Relaxed point defects in MgZnSi2As4 (I-4)

Each is one defect in a periodic cell, named by the atoms that it adds and removes. Nearby atoms may have rearranged, and its site needn't be the most stable one. Unless it was free, the lattice is the bulk crystal's, which may come from another functional.

Fe in place of one Si atom (As24FeMg6Si11Zn6, charge -2, atomic moments summing to 3.5 μB), loosely relaxed in r2SCAN:
48
Lattice="2.8709 -8.6127 -5.4465 2.8709 8.6127 -5.4465 8.6127 -2.8709 5.4465" pbc="T T T"
Mg 5.741 0.001 -10.881
Zn 5.781 -2.914 -8.209
Si 8.612 -0.017 -8.168
Zn 5.709 2.867 -8.089
As 7.169 -1.361 -6.858
As 4.342 -4.446 -6.839
As 4.356 1.249 -6.776
Mg 8.677 -2.946 -5.485
Si 5.692 -5.811 -5.438
Si 5.822 -0.059 -5.439
Mg 8.553 2.821 -5.393
Mg 2.923 2.923 -5.415
As 7.015 -4.367 -4.081
As 4.443 -1.416 -4.065
As 10.208 -1.42 -4.052
As 4.488 4.391 -4.072
As 4.389 -7.136 -3.981
As 12.823 -4.358 -4.004
As 7.019 1.324 -4.027
Zn 8.607 -5.755 -2.769
Zn 8.628 -0.006 -2.777
Si 5.731 -2.896 -2.737
Si 11.512 -2.879 -2.714
Zn 2.886 0.024 -2.72
Fe 5.741 2.869 -2.726
Si 11.461 2.881 -2.725
Zn 8.596 5.766 -2.675
As 10.026 -9.884 -1.395
As 7.223 -7.308 -1.39
As 9.989 -4.165 -1.411
As 4.252 -4.146 -1.361
As 7.216 -1.58 -1.415
As 1.465 -1.53 -1.447
As 4.196 1.602 -1.405
As 10.014 1.561 -1.398
As 7.288 4.139 -1.414
Mg 5.7 0.051 -0.076
Si 8.618 -8.61 0.004
Mg 11.466 -5.746 -0.009
Si 8.596 -2.866 -0.01
Si 2.82 -2.824 -0.011
Si 8.652 2.922 -0.006
As 7.327 1.487 1.348
As 9.908 -7.219 1.421
As 7.293 -4.253 1.388
As 9.908 -1.46 1.369
As 4.186 -1.448 1.377
Si 8.615 0.021 2.698

Fe in place of one Si atom (As24FeMg6Si11Zn6, atomic moments summing to 3.5 μB), relaxed in r2SCAN:
48
Lattice="2.8709 -8.6127 -5.4465 2.8709 8.6127 -5.4465 8.6127 -2.8709 5.4465" pbc="T T T"
Zn 5.761 -2.899 -8.174
Si 8.61 0.004 -8.165
Zn 5.712 2.876 -8.113
As 4.348 -4.44 -6.845
As 7.168 -1.34 -6.85
As 4.352 1.263 -6.807
Mg 8.661 -2.958 -5.51
Si 5.763 -0.062 -5.45
Mg 2.873 -8.604 -5.437
Si 5.685 -5.769 -5.406
Si 11.48 0.005 -5.439
Mg 2.888 2.86 -5.419
Mg 8.588 2.852 -5.403
As 7.039 -4.366 -4.074
As 10.196 -1.438 -4.078
As 7.009 1.344 -4.054
As 4.489 4.368 -4.089
As 4.396 -7.133 -3.995
As 12.817 -4.349 -4.018
As 4.432 -1.42 -4.05
Zn 8.601 -5.749 -2.733
Si 5.75 -2.89 -2.742
Si 11.494 -2.884 -2.707
Zn 2.86 -0.023 -2.71
Zn 8.644 -0.029 -2.744
Fe 5.744 2.866 -2.714
Si 11.475 2.875 -2.72
As 7.331 4.132 -1.474
As 10.023 -9.881 -1.379
As 7.22 -7.308 -1.382
As 4.274 -4.164 -1.386
As 9.993 -4.172 -1.402
As 1.463 -1.564 -1.398
As 7.219 -1.577 -1.414
As 4.16 1.64 -1.444
As 10.001 1.569 -1.396
Mg 5.718 0.061 -0.1
Mg 11.456 -5.75 0.002
Si 8.606 -2.872 -0.007
Si 2.892 -2.837 -0.014
Si 8.645 2.895 0.026
As 9.899 -7.226 1.422
As 7.308 -4.249 1.397
As 9.896 -1.475 1.4
As 4.195 -1.424 1.376
As 7.306 1.488 1.365
Zn 5.773 -2.8 2.731
Si 8.602 0.016 2.714

Fe in place of one Si atom (As24FeMg6Si11Zn6, charge +2, atomic moments summing to 2.2 μB), relaxed in r2SCAN:
48
Lattice="2.8709 -8.6127 -5.4465 2.8709 8.6127 -5.4465 8.6127 -2.8709 5.4465" pbc="T T T"
Zn 5.687 -2.924 -8.236
As 7.063 -1.258 -6.926
As 4.416 1.246 -6.947
As 4.353 -4.418 -6.82
Mg 8.558 -2.85 -5.467
Fe 5.724 -0.021 -5.466
Mg 2.901 2.824 -5.48
Si 5.731 -5.723 -5.436
Mg 2.912 -2.808 -5.424
Mg 8.594 2.807 -5.414
As 4.451 -7.138 -4.058
As 12.769 -4.364 -4.096
As 10.178 -1.392 -4.1
As 4.439 4.326 -4.072
As 7.039 -4.343 -4.038
As 4.538 -1.31 -3.953
As 6.934 1.305 -3.983
Zn 2.905 -5.696 -2.78
Si 11.468 -2.901 -2.767
Si 5.763 -8.598 -2.739
Zn 8.621 -5.739 -2.719
Si 5.788 -2.898 -2.654
Zn 8.668 -0.049 -2.701
Zn 2.811 0.052 -2.662
Si 5.702 2.891 -2.677
As 10.019 -9.918 -1.41
As 7.223 -7.307 -1.391
As 4.26 -4.194 -1.372
As 10.013 -4.166 -1.394
As 1.477 -1.586 -1.4
As 7.242 -1.562 -1.367
As 4.253 1.572 -1.36
As 10.009 1.563 -1.411
As 7.215 4.181 -1.398
Si 8.629 -8.623 -0.028
Si 2.87 -2.869 0
Si 8.626 -2.88 0.011
Mg 5.745 -0.001 0.025
Si 8.587 2.85 -0.008
As 9.914 -7.204 1.375
As 7.308 -4.272 1.39
As 4.166 -1.493 1.403
As 9.914 -1.472 1.393
As 7.319 1.477 1.413
Si 8.612 -5.75 2.71
Zn 5.749 -2.871 2.724
Si 8.621 0.013 2.735
Mg 8.615 -2.869 5.436

Fe in place of one Si atom (As24FeMg6Si11Zn6, charge -4, atomic moments summing to 2.4 μB), loosely relaxed in r2SCAN:
48
Lattice="2.8709 -8.6127 -5.4465 2.8709 8.6127 -5.4465 8.6127 -2.8709 5.4465" pbc="T T T"
Mg 5.747 0.009 -10.848
Zn 5.811 -2.945 -8.238
Zn 5.692 2.864 -8.098
As 7.182 -1.372 -6.861
As 4.346 -4.463 -6.837
As 4.347 1.249 -6.781
Mg 8.687 -2.954 -5.471
Si 5.847 -0.035 -5.45
Si 5.679 5.767 -5.451
Si 5.702 -5.85 -5.443
Mg 8.558 2.836 -5.4
Mg 2.905 2.941 -5.449
As 7.015 -4.385 -4.081
As 4.446 -1.383 -4.07
As 4.497 4.339 -4.079
As 12.827 -4.374 -3.996
As 10.211 -1.409 -4.041
As 7.01 1.368 -4.036
As 4.389 -7.123 -3.94
Zn 8.608 -5.755 -2.774
Si 5.714 -2.9 -2.758
Zn 8.593 0.008 -2.807
Si 5.761 -8.635 -2.728
Si 11.516 -2.885 -2.722
Zn 2.887 0.032 -2.714
Fe 5.738 2.859 -2.721
Zn 8.586 5.747 -2.654
As 10.039 -9.895 -1.379
As 7.239 -7.312 -1.37
As 9.988 -4.168 -1.402
As 4.246 -4.144 -1.365
As 7.204 -1.569 -1.424
As 1.458 -1.521 -1.432
As 4.218 1.595 -1.423
As 9.989 1.585 -1.411
As 7.249 4.135 -1.441
Mg 5.689 0.055 -0.057
Si 8.65 -8.613 0.017
Mg 11.481 -5.748 -0.004
Si 8.586 -2.856 -0.017
Si 8.627 2.957 -0.017
As 9.922 -7.212 1.448
As 7.275 -4.22 1.404
As 4.195 -1.479 1.394
As 9.93 -1.473 1.364
As 7.329 1.5 1.361
Si 8.579 -5.703 2.709
Si 8.613 0.003 2.684

Fe in place of one Si atom (As24FeMg6Si11Zn6, charge -3, atomic moments summing to 2.8 μB), loosely relaxed in r2SCAN:
48
Lattice="2.8709 -8.6127 -5.4465 2.8709 8.6127 -5.4465 8.6127 -2.8709 5.4465" pbc="T T T"
Mg 5.737 -0.006 -10.872
Zn 5.817 -2.935 -8.242
Si 8.615 -0.032 -8.164
Zn 5.702 2.866 -8.078
As 7.175 -1.375 -6.852
As 4.358 -4.448 -6.836
As 4.354 1.246 -6.766
Mg 8.687 -2.952 -5.477
Si 5.661 5.772 -5.451
Si 5.701 -5.841 -5.445
Si 5.854 -0.039 -5.432
Mg 8.544 2.821 -5.401
Mg 2.922 2.937 -5.423
As 7.003 -4.368 -4.085
As 4.451 -1.398 -4.072
As 4.509 4.343 -4.062
As 4.385 -7.14 -3.967
As 12.831 -4.372 -3.988
As 10.212 -1.412 -4.043
As 7.014 1.36 -4.015
Zn 8.606 -5.75 -2.778
Zn 8.609 0.008 -2.801
Si 5.725 -2.888 -2.74
Si 11.52 -2.879 -2.717
Zn 2.882 0.037 -2.708
Fe 5.748 2.863 -2.702
Si 11.448 2.881 -2.723
Zn 8.584 5.745 -2.655
As 1.456 -1.53 -1.453
As 10.029 -9.887 -1.395
As 7.225 -7.306 -1.394
As 9.987 -4.161 -1.412
As 4.244 -4.138 -1.365
As 7.217 -1.57 -1.419
As 4.213 1.604 -1.429
As 9.998 1.563 -1.394
As 7.267 4.134 -1.419
Mg 5.688 0.057 -0.079
Si 8.618 -8.61 0.002
Mg 11.479 -5.74 -0.014
Si 8.591 -2.858 -0.016
Si 8.645 2.946 -0.009
As 7.334 1.488 1.346
As 9.909 -7.213 1.419
As 7.288 -4.25 1.381
As 4.182 -1.463 1.374
As 9.907 -1.452 1.364
Si 8.62 0.028 2.704

Fe in place of one Si atom (As24FeMg6Si11Zn6, charge -1, atomic moments summing to 4.2 μB), relaxed in r2SCAN:
48
Lattice="2.8709 -8.6127 -5.4465 2.8709 8.6127 -5.4465 8.6127 -2.8709 5.4465" pbc="T T T"
Zn 5.761 -2.89 -8.197
Si 8.612 -0.001 -8.169
Zn 5.716 2.872 -8.107
As 7.167 -1.345 -6.856
As 4.338 -4.435 -6.849
As 4.359 1.259 -6.791
Mg 8.661 -2.936 -5.482
Mg 2.87 -8.606 -5.445
Si 5.689 -5.778 -5.441
Si 5.791 -0.062 -5.443
Mg 8.565 2.833 -5.387
Mg 2.915 2.897 -5.409
As 7.021 -4.367 -4.076
As 4.437 -1.423 -4.056
As 10.208 -1.422 -4.06
As 4.481 4.404 -4.069
As 4.399 -7.132 -4.003
As 12.812 -4.35 -4.022
As 7.028 1.303 -4.028
Zn 8.604 -5.752 -2.754
Zn 8.646 -0.028 -2.751
Si 5.736 -2.898 -2.732
Si 11.504 -2.881 -2.712
Zn 2.87 0.002 -2.729
Fe 5.748 2.868 -2.729
Si 11.469 2.875 -2.72
As 10.019 -9.884 -1.397
As 7.217 -7.301 -1.385
As 4.258 -4.16 -1.363
As 9.992 -4.17 -1.408
As 7.217 -1.586 -1.41
As 1.469 -1.546 -1.427
As 4.187 1.602 -1.411
As 10.018 1.556 -1.392
As 7.301 4.15 -1.42
Mg 5.716 0.047 -0.078
Si 8.613 -8.607 0
Mg 11.457 -5.75 -0.004
Si 8.601 -2.872 -0.009
Si 2.851 -2.825 -0.011
Si 8.649 2.9 -0.002
As 9.902 -7.224 1.42
As 7.305 -4.259 1.394
As 9.901 -1.467 1.38
As 4.188 -1.437 1.379
As 7.318 1.489 1.356
Zn 5.746 -2.833 2.74
Si 8.608 0.018 2.7

Fe in place of one Si atom (As24FeMg6Si11Zn6, charge +1, atomic moments summing to 2.9 μB), relaxed in r2SCAN:
48
Lattice="2.8709 -8.6127 -5.4465 2.8709 8.6127 -5.4465 8.6127 -2.8709 5.4465" pbc="T T T"
Zn 5.728 -2.854 -8.168
Zn 5.729 2.871 -8.137
As 4.36 -4.43 -6.862
As 7.173 -1.322 -6.868
As 4.35 1.28 -6.823
Mg 2.876 -8.59 -5.454
Mg 8.636 -2.934 -5.514
Si 5.743 -0.048 -5.457
Si 5.709 -5.748 -5.445
Si 11.465 0.014 -5.436
Mg 2.89 2.857 -5.408
Mg 8.581 2.874 -5.371
As 7.04 -4.364 -4.08
As 4.448 -1.432 -4.053
As 10.193 -1.449 -4.085
As 4.42 -7.122 -4.033
As 12.804 -4.329 -4.049
As 7.007 1.319 -4.013
As 4.479 4.37 -4.037
Si 5.746 -8.579 -2.723
Zn 8.593 -5.745 -2.732
Si 5.754 -2.897 -2.728
Si 11.483 -2.89 -2.701
Zn 2.842 -0.066 -2.744
Zn 8.658 -0.064 -2.725
Si 11.483 2.847 -2.708
Fe 5.755 2.859 -2.703
As 4.168 1.6 -1.492
As 7.324 4.142 -1.494
As 10.019 -9.862 -1.378
As 7.206 -7.282 -1.366
As 4.269 -4.178 -1.378
As 9.989 -4.183 -1.396
As 1.46 -1.584 -1.384
As 7.217 -1.583 -1.4
As 9.991 1.557 -1.392
Mg 5.748 0.059 -0.088
Mg 11.461 -5.757 -0.003
Si 8.603 -2.886 0.003
Si 2.897 -2.849 0.006
Si 8.641 2.888 0.018
As 9.906 -7.233 1.414
As 7.312 -4.262 1.432
As 9.893 -1.481 1.4
As 4.194 -1.417 1.377
As 7.306 1.495 1.372
Zn 5.784 -2.778 2.732
Si 8.609 0.019 2.712
